Relaxed structures: In0.0625Ga0.9375As/Al0.625Ga0.375As0.9375Sb0.0625 on AlAs0.9375P0.0625(110)

Each layer is strained to the substrate's lattice, and an alloy is one quasirandom cell.

Bulk Al0.625Ga0.375As0.9375Sb0.0625, strained in its (110) plane (10 Al, 15 As, 6 Ga and 1 Sb atoms), relaxed in r2SCAN+rVV10:
32
Lattice="7.9946 0 0 0 11.306 0 0 0 8.0818" pbc="T T T"
Al 3.998 0.002 1.014
As 2.012 4.265 1.031
As 5.981 4.26 1.026
Al 4 5.682 1.022
Al 7.99 5.663 1.009
As 2.021 9.861 1.025
As 5.975 9.862 1.027
Al 0 11.217 1.113
As 0 1.411 3.03
As 3.997 1.408 3.029
Al 2.004 2.828 3.033
Al 5.991 2.827 3.033
As 3.994 7.056 3.031
As 7.992 7.06 3.032
Al 2.012 8.459 3.028
Ga 5.978 8.458 3.031
Ga 3.998 0.005 5.049
As 2.012 4.269 5.028
As 5.98 4.264 5.032
Al 3.999 5.683 5.038
As 2.016 9.863 5.033
As 5.98 9.864 5.034
Ga -0.001 11.236 4.969
Al 7.99 5.664 5.052
Sb 0.004 1.405 7.077
As 3.994 1.408 7.073
Al 2.097 2.925 7.066
Ga 5.913 2.902 7.066
As 3.997 7.062 7.07
As 7.994 7.062 7.071
Ga 1.998 8.483 7.068
Ga 5.996 8.483 7.07

A superlattice of the two layers (20 Al, 62 As, 42 Ga, 2 In and 2 Sb atoms), relaxed in r2SCAN:
128
Lattice="7.9946 0 0 0 11.306 0 0 0 32.2644" pbc="T T T"
As 2.016 4.269 1.024
As 5.977 4.266 1.018
Ga 3.998 5.694 1.036
Ga 7.993 5.667 1.003
As 2.11 9.773 1.014
As 5.884 9.772 1.013
Ga 3.998 11.302 1.003
In 7.993 11.226 1.108
As 3.997 1.404 3.02
Ga 2.018 2.854 3.04
Ga 5.975 2.853 3.036
As 7.993 7.061 3.028
As -0.001 1.494 3.145
As 3.997 7.038 3.079
Ga 2.019 8.449 3.058
Ga 5.974 8.45 3.059
Ga 3.996 0.001 5.041
As 2.009 4.249 5.048
As 5.984 4.249 5.046
Ga 7.994 5.65 5.039
As 1.994 9.893 5.047
As 5.999 9.894 5.048
Ga 0 0.017 5.074
Ga 3.997 5.64 5.064
As -0.001 1.486 7.005
Ga 5.979 2.846 7.049
Ga 2.011 8.454 7.041
Ga 5.982 8.454 7.041
As 3.996 1.403 7.059
Ga 2.014 2.847 7.05
As 3.997 7.034 7.057
As 7.994 7.056 7.052
As 1.998 4.232 9.077
As 5.995 4.232 9.076
Ga 3.997 5.646 9.084
Ga 7.994 5.649 9.067
As 2.087 9.797 9.077
As 5.906 9.797 9.078
Ga 3.996 11.294 9.071
In 7.994 11.304 9.113
As 3.996 1.41 11.079
Ga 2.016 2.857 11.113
Ga 5.977 2.857 11.112
As 3.997 7.021 11.117
As -0.001 7.053 11.082
Ga 2.015 8.445 11.107
Ga 5.979 8.445 11.107
As -0.001 1.498 11.214
Ga 0 0.005 13.13
Ga 3.997 0.001 13.088
As 2.006 4.253 13.119
As 5.988 4.253 13.119
Ga -0.001 5.658 13.097
Ga 3.997 5.659 13.137
As 1.997 9.891 13.089
As 5.996 9.892 13.09
As 3.997 1.405 15.102
As 7.993 1.41 15.119
Ga 1.998 2.822 15.104
Ga 5.996 2.822 15.103
As -0.001 7.068 15.106
As 3.997 7.081 15.119
Ga 1.996 8.49 15.1
Ga 5.998 8.49 15.102
Al 0.001 0.003 17.108
Al 3.996 0.001 17.116
As 1.997 4.235 17.114
As 5.997 4.233 17.115
Al 3.999 5.641 17.1
Al 7.993 5.652 17.111
As 1.996 9.9 17.111
As 5.998 9.901 17.11
As 0 1.42 19.091
As 3.997 1.415 19.126
Al 2.002 2.832 19.13
Al 5.993 2.831 19.133
As 0.001 7.065 19.119
As 3.994 7.062 19.087
Al 2.006 8.473 19.102
Ga 5.986 8.471 19.104
Ga 0.001 11.232 21.022
Ga 3.999 0.01 21.14
As 2.016 4.285 21.112
As 5.978 4.279 21.119
Al 4 5.703 21.11
Al 7.992 5.673 21.14
As 2.02 9.862 21.115
As 5.978 9.864 21.116
Sb 0.008 1.411 23.128
Al 2.099 2.935 23.146
Ga 5.916 2.91 23.149
As 3.998 7.068 23.149
As 3.995 1.417 23.161
As 0 7.066 23.16
Ga 1.999 8.488 23.154
Ga 5.997 8.488 23.155
Al 3.999 0.008 25.179
As 2.013 4.269 25.195
As 5.982 4.265 25.192
Al 4 5.686 25.18
Al 7.992 5.667 25.179
As 2.021 9.869 25.188
As 5.977 9.871 25.187
Al 0.001 11.224 25.248
As 0 1.407 27.166
As 3.998 1.409 27.196
Al 2.003 2.825 27.191
Al 5.993 2.825 27.191
As 0.001 7.064 27.2
As 3.994 7.072 27.183
Al 2.01 8.469 27.192
Ga 5.982 8.466 27.192
Ga 7.994 11.233 29.11
Ga 3.999 0.006 29.217
As 2.018 4.273 29.178
As 5.975 4.269 29.182
Al 4 5.678 29.173
Al 7.991 5.659 29.216
As 2.017 9.861 29.206
As 5.979 9.862 29.204
As 3.991 1.407 31.246
Sb 0.004 1.479 31.156
Al 2.116 2.949 31.229
Ga 5.891 2.925 31.231
As 3.997 7.019 31.221
As 0 7.055 31.238
Ga 2.016 8.45 31.226
Ga 5.978 8.449 31.224
